Relaxed structures from a DFT study of N on O's site in amorphous In-Ga-Zn oxide (In:Ga:Zn = 2:1:1)

They can include metastable forms and reference structures, such as a clean host or a free molecule. Learned potentials proposed many of the starting structures, and made any amorphous part.

A periodic cell (Ga18In36NO98Zn18, charge +1), relaxed in r2SCAN:
171
Lattice="13.0015 0 0 0 13.0015 0 0 0 13.0015" pbc="T T T"
O 0.471 0.343 0.03
O 3.207 1.724 0.028
O 12.04 6.352 0.076
O 9.759 1.486 0.164
Zn 7.117 2.904 0.16
In 2.822 3.726 0.193
O 0.764 4.18 0.271
O 7.867 6.307 0.39
Ga 2.179 12.616 0.402
O 6.685 0.994 0.537
In 9.501 12.5 0.45
In 1.091 6.422 0.562
O 9.568 8.875 0.631
Ga 7.831 8.15 0.708
In 3.838 8.584 0.735
O 4.4 10.601 0.742
O 11.304 11.491 0.671
O 5.61 4.051 0.816
Ga 9.239 5.192 0.901
O 3.13 5.667 0.938
O 5.473 7.383 1.026
Zn 4.76 1.323 1.078
O 1.862 8.297 1.144
O 11.39 3.669 1.39
O 1.181 11.249 1.454
O 8.459 3.574 1.582
Ga 10.041 2.511 1.686
O 12.128 8.658 1.717
O 3.321 12.999 1.837
Ga 0.796 9.5 1.962
In 12.603 12.631 1.972
In 10.489 9.942 2.197
O 8.938 11.508 2.173
O 2.48 3.331 2.302
In 0.243 3.585 2.366
O 9.967 6.029 2.358
O 7.334 8.787 2.418
Zn 6.892 0.67 2.558
O 0.509 1.397 2.748
O 0.98 5.717 2.678
Zn 7.263 10.644 2.747
In 4.169 11.27 2.724
O 10.73 1.082 2.787
O 5.488 2.057 2.789
Ga 2.876 5.112 2.79
Zn 2.528 1.483 2.904
In 6.136 4.065 2.877
Zn 11.353 7.259 2.889
In 5.675 7.543 3.133
O 4.145 9.048 3.098
O 6.059 11.998 3.231
O 4.614 5.605 3.436
O 11.583 11.317 3.487
O 7.288 5.669 3.642
Ga 9.112 5.415 3.849
O 10.04 8.626 3.833
O 0.921 9.419 3.804
O 8.175 0.943 3.929
In 9.62 12.261 4.097
O 9.828 3.759 4.231
N 10.771 1.042 4.323
O 3.286 1.121 4.576
Zn 5.087 1.69 4.72
O 12.898 3.496 4.653
O 2.432 4.701 4.68
In 0.924 6.319 4.715
O 11.871 6.534 4.696
Zn 8.28 8.981 4.665
O 3.488 11.311 4.691
O 0.754 12.321 4.747
In 12.82 1.252 4.775
O 8.158 10.962 4.764
Ga 9.236 2.126 4.875
In 2.823 9.345 4.879
Ga 12.96 10.634 4.851
O 5.936 3.527 5.054
O 6.539 7.991 5.073
Zn 11.374 4.536 5.312
O 2.572 7.348 5.276
In 4.361 4.881 5.499
O 9.312 6.209 5.541
Zn 6.607 11.909 5.466
Ga 2.492 12.725 5.455
Zn 7.284 6.279 5.623
In 10.676 8.007 5.84
O 5.86 0.521 6.048
O 11.795 9.809 6.061
O 1.254 1.442 6.222
In 1.46 3.565 6.299
O 1.422 10.242 6.428
O 8.737 2.299 6.61
O 8.817 8.753 6.595
Zn 7.031 3.285 6.652
O 3.572 3.366 6.742
O 0.973 5.755 6.812
O 3.881 9.06 6.782
In 5.902 8.768 6.923
O 4.799 6.239 7.022
O 7.361 5.193 7.213
O 6.667 10.706 7.192
O 11.252 4.569 7.262
In 2.843 7.013 7.341
O 3.005 12.614 7.344
In 9.363 5.513 7.781
In 8.921 10.389 7.79
In 4.988 0.712 7.878
O 10.726 7.168 7.93
In 12.872 10.318 7.876
In 2.967 10.553 7.959
O 9.483 12.348 7.974
O 12.632 12.486 8.024
In 1.284 0.83 8.235
O 0.487 2.899 8.245
O 6.546 2.31 8.278
In 12.597 6.051 8.325
In 8.362 1.102 8.384
Ga 3.761 3.614 8.53
O 2.541 4.989 8.78
In 6.101 5.994 8.839
O 10.922 10.175 8.806
O 3.477 1.782 8.908
In 11.456 3.2 8.945
O 6.132 8.052 8.851
Ga 11.07 12.624 8.986
O 10.439 1.401 9.138
O 12.905 8.022 9.081
Ga 6.279 10.978 9.136
O 6.522 12.806 9.057
O 2.935 7.72 9.272
O 1.408 10.405 9.337
O 4.543 10.436 9.313
O 9.551 4.084 9.371
O 5.228 4.222 9.435
Ga 11.092 8.418 9.362
O 7.86 10.045 9.61
O 8.068 6.261 9.728
Zn 1.219 3.732 9.888
O 12.527 4.797 10.039
Ga 6.428 2.906 10.114
Zn 4.62 8.511 10.077
O 1.25 1.254 10.33
Zn 8.056 8.113 10.339
O 8.054 1.734 10.491
In 3.1 5.898 10.588
In 1.414 8.714 10.591
Ga 8.719 4.892 10.795
O 10.08 7.99 10.782
O 11.654 12.601 10.823
In 3.287 1.397 10.995
O 5.046 6.528 10.963
O 5.365 1.726 11.069
O 2.773 3.762 11.087
Zn 9.872 1.81 11.18
O 11.747 2.486 11.277
O 5.926 11.349 11.325
In 6.797 0.244 11.432
Ga 12.814 0.968 11.431
O 7.151 4.094 11.474
O 1.586 6.851 11.565
O 3.524 9.189 11.628
Zn 7.7 10.406 11.642
O 12.701 9.377 11.738
O 8.543 12.07 11.752
O 3.051 12.317 11.79
Ga 4.238 10.906 11.882
Zn 12.151 11.129 11.914
O 7.205 8.662 12.051
In 11.959 4.401 12.248
O 9.86 4.739 12.218
In 11.216 8.137 12.564
In 5.898 5.795 12.711

A periodic cell (Ga18In36NO98Zn18, charge +1), relaxed in HSE06:
171
Lattice="13.0015 0 0 0 13.0015 0 0 0 13.0015" pbc="T T T"
O 0.475 0.34 0.024
O 3.218 1.738 0.014
O 12.072 6.361 0.056
O 9.783 1.453 0.154
Zn 7.124 2.922 0.172
In 2.771 3.71 0.185
O 0.745 4.186 0.269
O 7.853 6.313 0.423
In 9.524 12.476 0.431
Ga 2.177 12.609 0.401
O 6.669 1.015 0.531
In 1.106 6.417 0.565
O 9.615 8.848 0.65
Ga 7.881 8.153 0.728
In 3.825 8.598 0.71
O 11.32 11.488 0.666
O 5.658 4.084 0.847
O 4.356 10.606 0.75
Ga 9.227 5.19 0.908
O 3.121 5.624 0.936
Zn 4.753 1.337 1.083
O 5.413 7.382 1.052
O 1.875 8.284 1.163
O 11.404 3.659 1.384
O 1.17 11.245 1.431
O 8.497 3.558 1.566
Ga 10.062 2.496 1.655
O 12.145 8.659 1.728
O 3.312 0 1.833
Ga 0.808 9.498 1.96
In 12.61 12.624 1.962
In 10.516 9.94 2.201
O 8.965 11.496 2.151
O 2.454 3.321 2.3
In 0.24 3.588 2.367
O 9.968 6.009 2.367
O 7.323 8.789 2.408
Zn 6.876 0.683 2.559
O 0.486 1.39 2.739
O 0.986 5.712 2.681
Zn 7.282 10.655 2.738
In 4.165 11.275 2.728
O 10.731 1.091 2.788
O 5.475 2.07 2.801
Ga 2.873 5.098 2.784
Zn 2.504 1.471 2.909
In 6.106 4.076 2.905
Zn 11.341 7.259 2.896
In 5.659 7.573 3.137
O 4.145 9.065 3.131
O 6.051 11.995 3.194
O 4.604 5.617 3.449
O 11.585 11.33 3.474
O 7.293 5.638 3.659
O 10.051 8.637 3.831
O 0.94 9.462 3.793
O 8.186 0.939 3.906
Ga 9.113 5.405 3.859
In 9.621 12.271 4.059
N 10.771 1.042 4.29
O 9.818 3.76 4.274
O 3.24 1.133 4.596
O 12.901 3.502 4.634
Zn 5.05 1.687 4.728
O 2.436 4.706 4.677
In 0.921 6.284 4.721
O 11.881 6.54 4.705
Zn 8.296 9.003 4.689
O 8.16 10.983 4.728
O 3.469 11.318 4.678
In 12.807 1.262 4.759
Ga 12.969 10.651 4.841
O 0.739 12.344 4.753
Ga 9.238 2.111 4.87
In 2.811 9.354 4.884
O 5.909 3.525 5.072
O 6.545 7.998 5.079
Zn 11.377 4.531 5.316
O 2.486 7.384 5.333
In 4.347 4.872 5.505
O 9.318 6.223 5.537
Zn 6.618 11.911 5.478
Ga 2.478 12.713 5.459
Zn 7.294 6.283 5.618
In 10.696 8.013 5.833
O 5.815 0.501 6.049
O 11.826 9.802 6.046
O 1.193 1.467 6.235
In 1.452 3.558 6.298
O 1.424 10.299 6.42
O 8.711 2.246 6.597
O 8.874 8.787 6.59
Zn 7.035 3.284 6.658
O 3.543 3.382 6.752
O 0.966 5.699 6.813
O 3.865 9.076 6.773
In 5.869 8.772 6.909
O 4.783 6.228 7.006
O 7.377 5.199 7.217
O 6.689 10.678 7.174
O 11.244 4.552 7.266
O 2.98 12.631 7.35
In 2.841 6.995 7.353
In 9.373 5.513 7.775
In 8.948 10.37 7.833
In 4.989 0.723 7.886
O 10.739 7.149 7.918
In 12.869 10.351 7.853
In 2.958 10.568 7.949
O 9.48 12.33 8.04
O 12.63 12.495 8.044
In 1.274 0.846 8.232
O 6.551 2.3 8.28
O 0.483 2.901 8.273
In 12.594 6.021 8.31
In 8.355 1.089 8.389
Ga 3.763 3.624 8.534
O 2.558 5.005 8.799
In 6.114 5.995 8.834
O 6.095 8.035 8.813
O 10.946 10.128 8.786
O 3.491 1.792 8.91
In 11.459 3.21 8.96
Ga 11.075 12.659 8.999
O 6.516 12.795 9.029
O 10.438 1.423 9.128
O 12.917 7.952 9.098
Ga 6.283 10.974 9.092
O 2.935 7.707 9.268
O 1.399 10.359 9.304
O 4.551 10.442 9.271
O 9.564 4.109 9.372
O 5.247 4.226 9.41
Ga 11.122 8.384 9.351
O 7.839 10.024 9.609
O 8.061 6.267 9.741
Zn 1.221 3.763 9.886
O 12.521 4.803 10.041
Zn 4.608 8.525 10.049
Ga 6.429 2.9 10.111
O 1.264 1.217 10.326
Zn 8.106 8.1 10.393
O 8.055 1.708 10.481
In 3.121 5.899 10.6
In 1.404 8.685 10.567
Ga 8.717 4.891 10.794
O 10.116 7.993 10.784
O 11.655 12.613 10.827
In 3.287 1.399 10.99
O 5.363 1.711 11.043
O 5.055 6.508 10.988
O 2.768 3.768 11.088
Zn 9.879 1.789 11.175
O 11.756 2.492 11.28
O 5.901 11.375 11.327
In 6.792 0.252 11.446
Ga 12.825 0.977 11.428
O 7.166 4.072 11.462
O 1.637 6.866 11.588
O 3.54 9.204 11.616
Zn 7.643 10.415 11.626
O 12.716 9.376 11.726
O 8.512 12.066 11.778
O 3.047 12.326 11.794
Ga 4.227 10.919 11.891
Zn 12.181 11.136 11.915
O 7.24 8.66 12.084
O 9.86 4.78 12.22
In 11.948 4.41 12.252
In 11.249 8.138 12.559
In 5.889 5.821 12.747

A periodic cell (Ga18In36NO98Zn18, net moment 1 μB), relaxed in r2SCAN:
171
Lattice="13.0015 0 0 0 13.0015 0 0 0 13.0015" pbc="T T T"
O 0.48 0.447 0.023
O 3.193 1.703 0.02
O 12.07 6.345 0.071
Zn 7.242 2.858 0.153
In 2.768 3.689 0.187
O 0.738 4.177 0.281
O 7.821 6.3 0.43
Ga 2.162 12.641 0.392
In 9.549 12.674 0.449
O 11.254 11.441 0.528
O 6.627 0.977 0.559
In 1.111 6.421 0.56
O 9.563 8.757 0.644
Ga 7.79 8.148 0.704
In 3.841 8.628 0.737
O 4.417 10.64 0.743
O 5.668 3.998 0.819
Ga 9.214 5.21 0.939
O 3.146 5.619 0.924
O 5.453 7.393 1.021
Zn 4.743 1.355 1.097
O 1.864 8.311 1.14
O 11.375 3.59 1.351
O 1.125 11.282 1.388
Ga 10 2.435 1.517
O 8.47 3.603 1.658
O 12.123 8.678 1.687
In 12.504 12.688 1.836
O 3.281 0.007 1.85
Ga 0.781 9.535 1.922
O 10.575 0.763 2.132
In 10.455 9.963 2.111
O 8.904 11.481 2.058
O 2.442 3.298 2.303
In 0.206 3.566 2.38
O 10.011 5.981 2.395
O 7.305 8.812 2.406
Zn 6.905 0.711 2.581
O 0.991 5.705 2.664
Zn 7.272 10.682 2.729
In 4.183 11.307 2.732
O 0.418 1.381 2.813
O 5.482 2.065 2.809
Ga 2.886 5.078 2.774
Zn 2.453 1.455 2.932
In 6.19 4.056 2.873
Zn 11.329 7.3 2.879
In 5.662 7.573 3.132
O 4.138 9.079 3.086
O 6.07 12.039 3.24
O 4.633 5.612 3.41
O 11.593 11.34 3.392
O 7.337 5.638 3.672
O 8.3 1.101 3.832
O 10.058 8.662 3.804
O 0.915 9.451 3.771
Ga 9.155 5.343 3.879
In 9.689 12.427 3.879
O 9.907 3.725 4.335
O 3.284 1.107 4.573
Zn 8.309 9.082 4.64
Zn 5.077 1.697 4.721
O 12.908 3.477 4.662
O 2.444 4.708 4.656
In 0.945 6.341 4.689
O 11.894 6.557 4.686
Ga 12.871 10.655 4.742
O 8.24 11.063 4.69
O 3.473 11.323 4.686
In 12.765 1.206 4.845
O 0.732 12.292 4.832
In 2.804 9.369 4.88
Ga 9.282 2.13 5.036
O 5.909 3.542 5.044
N 10.726 0.868 5.097
O 6.567 8.02 5.052
O 2.605 7.355 5.242
Zn 11.428 4.562 5.339
In 4.365 4.919 5.477
Zn 6.692 11.93 5.459
Ga 2.479 12.724 5.467
O 9.349 6.204 5.551
Zn 7.336 6.322 5.607
In 10.68 8.016 5.819
O 5.884 0.52 6.026
O 11.817 9.815 6.023
O 1.288 1.439 6.215
In 1.476 3.562 6.271
O 1.479 10.163 6.483
O 8.827 8.78 6.562
O 8.622 2.396 6.699
O 3.58 3.391 6.723
Zn 6.932 3.352 6.677
O 0.993 5.77 6.787
O 3.921 9.056 6.765
In 5.937 8.78 6.912
O 4.796 6.242 7.027
O 7.362 5.247 7.22
O 6.711 10.71 7.178
O 11.265 4.59 7.278
In 2.857 7.05 7.323
O 3.015 12.601 7.351
In 4.948 0.707 7.839
In 9.371 5.523 7.796
In 12.889 10.35 7.838
In 8.946 10.398 7.783
O 10.738 7.181 7.916
In 2.982 10.527 7.975
O 9.461 12.361 8.005
O 12.639 12.511 8.004
In 1.298 0.848 8.226
O 6.397 2.337 8.249
O 0.494 2.915 8.221
In 8.268 1.088 8.335
In 12.622 6.054 8.311
Ga 3.766 3.626 8.511
O 2.533 4.992 8.78
In 6.104 6.015 8.848
O 10.948 10.166 8.771
O 3.444 1.797 8.889
In 11.476 3.221 8.936
O 6.148 8.071 8.85
Ga 11.066 12.684 8.94
O 6.493 12.813 9.004
O 10.424 1.446 9.085
O 12.931 8.005 9.07
Ga 6.299 10.99 9.133
O 2.959 7.731 9.266
Ga 11.123 8.419 9.349
O 1.402 10.419 9.348
O 4.567 10.432 9.306
O 9.584 4.12 9.415
O 5.192 4.266 9.466
O 7.883 10.069 9.613
O 8.065 6.281 9.739
Zn 1.227 3.738 9.876
O 12.544 4.806 10.039
Ga 6.385 2.913 10.1
Zn 4.641 8.52 10.095
O 1.24 1.271 10.316
Zn 8.062 8.141 10.34
O 7.978 1.745 10.366
In 3.124 5.891 10.58
In 1.424 8.712 10.577
Ga 8.708 4.92 10.819
O 10.085 8.006 10.758
O 11.655 12.619 10.772
In 3.278 1.394 10.981
Zn 9.815 1.886 11.029
O 5.056 6.547 10.989
O 5.344 1.719 11.061
O 2.767 3.759 11.089
O 11.724 2.491 11.267
O 5.937 11.379 11.305
Ga 12.8 0.978 11.404
In 6.809 0.275 11.464
O 7.155 4.081 11.464
O 1.627 6.861 11.57
O 3.54 9.217 11.63
O 12.673 9.339 11.673
Zn 7.73 10.45 11.661
Zn 12.058 11.073 11.785
O 8.551 12.115 11.781
O 3.034 12.321 11.78
Ga 4.252 10.937 11.881
O 7.21 8.705 12.046
O 9.853 4.829 12.245
In 11.939 4.398 12.251
In 11.213 8.105 12.548
In 5.861 5.757 12.743
O 9.327 1.711 12.912

A periodic cell (Ga18In36NO98Zn18, net moment 1 μB), relaxed in HSE06:
171
Lattice="13.0015 0 0 0 13.0015 0 0 0 13.0015" pbc="T T T"
O 0.481 0.446 0.02
O 3.21 1.728 0.01
O 12.096 6.352 0.05
Zn 7.216 2.893 0.165
In 2.733 3.686 0.184
O 0.727 4.188 0.28
Ga 2.152 12.627 0.394
In 9.574 12.643 0.434
O 7.809 6.306 0.464
O 11.272 11.43 0.523
O 6.623 1.013 0.554
In 1.121 6.42 0.565
Ga 7.841 8.151 0.726
In 3.822 8.641 0.712
O 9.61 8.728 0.665
O 5.693 4.049 0.85
O 4.373 10.643 0.752
Ga 9.203 5.202 0.942
O 3.133 5.592 0.929
Zn 4.735 1.361 1.106
O 5.393 7.399 1.05
O 1.87 8.305 1.154
O 11.394 3.574 1.34
O 1.111 11.282 1.373
Ga 10.026 2.413 1.468
O 8.509 3.573 1.615
O 12.138 8.675 1.699
O 3.271 0.01 1.843
In 12.502 12.69 1.828
Ga 0.788 9.536 1.924
O 8.935 11.461 2.043
O 10.583 0.748 2.115
In 10.483 9.958 2.116
O 2.422 3.296 2.303
In 0.207 3.569 2.379
O 10.012 5.955 2.399
O 7.293 8.815 2.398
Zn 6.898 0.729 2.583
O 0.991 5.702 2.67
Zn 7.29 10.696 2.719
In 4.176 11.314 2.737
O 0.398 1.383 2.807
O 5.473 2.081 2.817
Ga 2.88 5.073 2.775
Zn 2.43 1.448 2.933
In 6.146 4.073 2.902
Zn 11.314 7.294 2.884
In 5.638 7.613 3.138
O 4.13 9.1 3.12
O 6.061 12.042 3.193
O 4.623 5.632 3.428
O 11.596 11.347 3.384
O 7.35 5.591 3.689
O 8.314 1.093 3.814
O 10.067 8.667 3.804
O 0.933 9.495 3.763
In 9.694 12.432 3.848
Ga 9.163 5.326 3.888
O 9.903 3.717 4.37
O 3.24 1.117 4.588
Zn 5.041 1.693 4.724
O 12.914 3.484 4.652
O 2.447 4.717 4.657
In 0.939 6.308 4.699
O 11.902 6.559 4.695
Zn 8.326 9.104 4.664
Ga 12.879 10.676 4.734
O 8.232 11.083 4.655
O 3.464 11.331 4.678
In 12.766 1.221 4.835
O 0.723 12.318 4.833
In 2.788 9.383 4.89
Ga 9.28 2.112 5.03
N 10.734 0.86 5.074
O 5.879 3.541 5.062
O 6.572 8.022 5.057
Zn 11.432 4.554 5.348
O 2.518 7.393 5.301
In 4.351 4.912 5.486
O 9.358 6.211 5.547
Zn 6.693 11.927 5.469
Ga 2.469 12.713 5.473
Zn 7.35 6.322 5.597
In 10.701 8.021 5.813
O 5.838 0.499 6.02
O 11.852 9.805 6.01
O 1.245 1.464 6.234
In 1.469 3.56 6.278
O 1.485 10.242 6.473
O 8.885 8.81 6.557
O 8.59 2.333 6.682
Zn 6.936 3.35 6.683
O 3.553 3.409 6.737
O 0.984 5.716 6.791
O 3.9 9.067 6.763
In 5.9 8.773 6.9
O 4.785 6.238 7.011
O 7.379 5.25 7.223
O 6.729 10.674 7.157
O 11.258 4.575 7.287
In 2.855 7.034 7.337
O 3.002 12.621 7.358
In 4.942 0.718 7.841
In 9.381 5.524 7.793
In 8.968 10.38 7.821
In 12.89 10.384 7.816
O 10.748 7.165 7.909
In 2.976 10.546 7.969
O 12.64 12.521 8.021
O 9.459 12.343 8.054
In 1.293 0.865 8.229
O 6.394 2.327 8.249
In 8.254 1.065 8.335
O 0.491 2.918 8.253
In 12.615 6.03 8.299
Ga 3.769 3.635 8.52
O 2.554 5.011 8.797
In 6.118 6.014 8.842
O 6.115 8.051 8.817
O 10.972 10.132 8.754
O 3.455 1.809 8.896
Ga 11.071 12.71 8.947
In 11.48 3.23 8.954
O 6.487 12.798 8.956
O 10.426 1.461 9.073
O 12.94 7.948 9.079
Ga 6.301 10.984 9.084
O 2.956 7.72 9.265
Ga 11.15 8.396 9.339
O 1.395 10.378 9.32
O 4.575 10.434 9.269
O 9.593 4.138 9.412
O 5.215 4.269 9.445
O 7.861 10.049 9.609
O 8.059 6.282 9.754
Zn 1.229 3.774 9.876
O 12.538 4.819 10.039
Ga 6.387 2.9 10.094
Zn 4.629 8.531 10.07
O 1.26 1.226 10.315
O 7.974 1.715 10.352
Zn 8.107 8.127 10.388
In 3.138 5.896 10.594
In 1.412 8.687 10.553
Ga 8.706 4.911 10.817
O 10.117 8.012 10.757
O 11.658 12.629 10.772
In 3.281 1.398 10.983
O 5.345 1.7 11.04
Zn 9.824 1.858 11.008
O 5.058 6.53 11.014
O 2.761 3.771 11.093
O 11.748 2.503 11.253
O 5.912 11.41 11.307
Ga 12.812 0.985 11.4
In 6.811 0.285 11.489
O 7.169 4.055 11.453
O 1.67 6.88 11.593
O 3.556 9.233 11.62
Zn 7.67 10.455 11.643
O 12.682 9.336 11.657
Zn 12.079 11.077 11.782
O 8.518 12.104 11.811
O 3.031 12.332 11.789
Ga 4.243 10.951 11.891
O 7.243 8.696 12.078
O 9.855 4.859 12.244
In 11.933 4.404 12.256
In 11.24 8.105 12.541
In 5.85 5.798 12.779
O 9.39 1.656 12.881

A periodic cell (Ga18In36NO98Zn18, charge -1), relaxed in r2SCAN:
171
Lattice="13.0015 0 0 0 13.0015 0 0 0 13.0015" pbc="T T T"
O 0.528 0.416 0.005
O 3.173 1.656 0.014
O 9.174 1.763 0.042
Zn 7.241 2.85 0.147
O 12.054 6.294 0.078
In 2.697 3.633 0.214
O 0.653 4.082 0.352
O 7.809 6.32 0.404
Ga 2.223 12.651 0.377
In 9.642 12.684 0.411
O 6.549 0.974 0.521
O 11.295 11.359 0.481
In 1.091 6.391 0.568
O 9.572 8.742 0.64
Ga 7.792 8.159 0.702
In 3.845 8.649 0.748
O 4.417 10.663 0.726
O 5.622 3.981 0.796
O 3.099 5.573 0.906
Ga 9.181 5.207 0.961
O 5.431 7.382 1.025
Zn 4.719 1.371 1.132
O 1.875 8.281 1.136
O 1.188 11.244 1.369
O 11.197 3.529 1.49
O 8.322 3.714 1.714
O 12.141 8.644 1.678
Ga 9.785 2.348 1.806
In 12.582 12.64 1.808
O 3.287 0.009 1.877
Ga 0.798 9.511 1.921
O 10.731 0.672 1.98
O 8.963 11.508 2.047
In 10.477 9.959 2.087
O 2.423 3.27 2.32
In 0.113 3.503 2.425
O 9.965 6.035 2.398
O 7.295 8.851 2.385
Zn 6.98 0.745 2.516
O 0.968 5.692 2.665
Zn 7.332 10.728 2.735
In 4.235 11.328 2.734
O 5.531 2.067 2.808
In 6.24 4.065 2.841
Ga 2.866 5.052 2.764
O 0.424 1.346 2.852
Zn 11.326 7.302 2.889
Zn 2.416 1.438 2.977
In 5.687 7.571 3.133
O 4.167 9.099 3.079
O 6.121 12.106 3.191
O 8.613 1.463 3.317
O 11.671 11.277 3.348
O 4.621 5.608 3.384
O 7.307 5.707 3.696
O 10.063 8.687 3.81
O 0.942 9.404 3.771
In 9.833 12.499 3.813
Ga 9.133 5.394 3.896
O 9.914 3.804 4.379
O 3.31 1.11 4.589
O 2.431 4.71 4.645
O 8.271 11.147 4.65
Zn 5.1 1.698 4.694
O 12.885 3.468 4.669
In 0.958 6.364 4.675
O 11.901 6.578 4.692
Zn 8.334 9.156 4.658
Ga 12.89 10.62 4.726
O 3.499 11.332 4.686
O 0.751 12.247 4.837
In 12.648 1.114 4.878
In 2.835 9.376 4.876
Ga 9.445 2.116 5.007
O 5.906 3.557 5.021
O 6.58 8.078 5.057
O 2.637 7.357 5.226
N 10.673 0.749 5.254
Zn 11.449 4.602 5.339
In 4.357 4.919 5.447
Zn 6.754 11.936 5.517
Ga 2.477 12.732 5.465
O 9.332 6.263 5.566
Zn 7.319 6.369 5.627
In 10.687 8.031 5.829
O 5.911 0.529 6.011
O 11.847 9.802 6.027
O 1.263 1.4 6.179
In 1.457 3.525 6.216
O 1.504 10.126 6.502
O 8.558 2.335 6.589
Zn 6.943 3.365 6.637
O 8.844 8.828 6.568
O 3.559 3.39 6.698
O 1.005 5.785 6.773
O 3.941 9.058 6.769
In 5.958 8.817 6.925
O 4.776 6.211 7.027
O 7.361 5.259 7.215
O 6.739 10.733 7.198
O 11.258 4.603 7.277
In 2.855 7.059 7.312
O 3.028 12.601 7.351
In 4.961 0.727 7.826
In 9.37 5.553 7.792
In 8.985 10.399 7.838
In 12.902 10.356 7.839
O 10.755 7.181 7.919
In 2.994 10.529 7.982
O 9.443 12.348 8.145
O 12.664 12.503 8.05
In 1.298 0.868 8.207
O 6.415 2.363 8.237
O 0.476 2.915 8.181
In 8.298 1.12 8.316
In 12.65 6.01 8.323
Ga 3.732 3.634 8.481
O 2.483 4.964 8.807
In 6.091 6.009 8.838
O 6.146 8.063 8.842
O 10.982 10.124 8.786
O 3.427 1.801 8.867
In 11.453 3.227 8.922
Ga 11.08 12.728 8.953
O 6.494 12.834 8.992
O 10.421 1.473 9.103
O 12.957 7.947 9.086
Ga 6.31 11.015 9.163
O 2.974 7.7 9.268
O 4.581 10.424 9.311
O 9.558 4.136 9.398
Ga 11.158 8.383 9.368
O 1.413 10.39 9.356
O 5.152 4.269 9.454
O 7.883 10.059 9.632
O 8.051 6.295 9.737
Zn 1.198 3.687 9.892
Ga 6.373 2.924 10.083
O 12.518 4.749 10.055
Zn 4.648 8.501 10.096
O 1.211 1.337 10.311
O 7.983 1.757 10.369
Zn 8.064 8.141 10.361
In 3.125 5.851 10.592
In 1.44 8.673 10.574
Ga 8.688 4.929 10.811
O 10.091 7.977 10.762
O 11.668 12.605 10.779
In 3.273 1.406 10.966
O 5.332 1.716 11.013
O 5.052 6.541 10.987
Zn 9.758 1.921 11.137
O 2.739 3.738 11.125
O 5.959 11.387 11.286
Ga 12.796 0.965 11.422
O 11.658 2.436 11.356
O 7.13 4.092 11.44
In 6.809 0.295 11.473
O 1.628 6.827 11.58
O 3.552 9.21 11.629
O 12.672 9.282 11.639
Zn 7.762 10.473 11.671
Zn 12.077 11.025 11.738
O 3.054 12.317 11.741
O 8.568 12.145 11.782
Ga 4.27 10.932 11.855
O 7.212 8.736 12.053
O 9.806 4.812 12.257
In 11.853 4.309 12.361
In 11.218 8.07 12.555
In 5.845 5.746 12.748
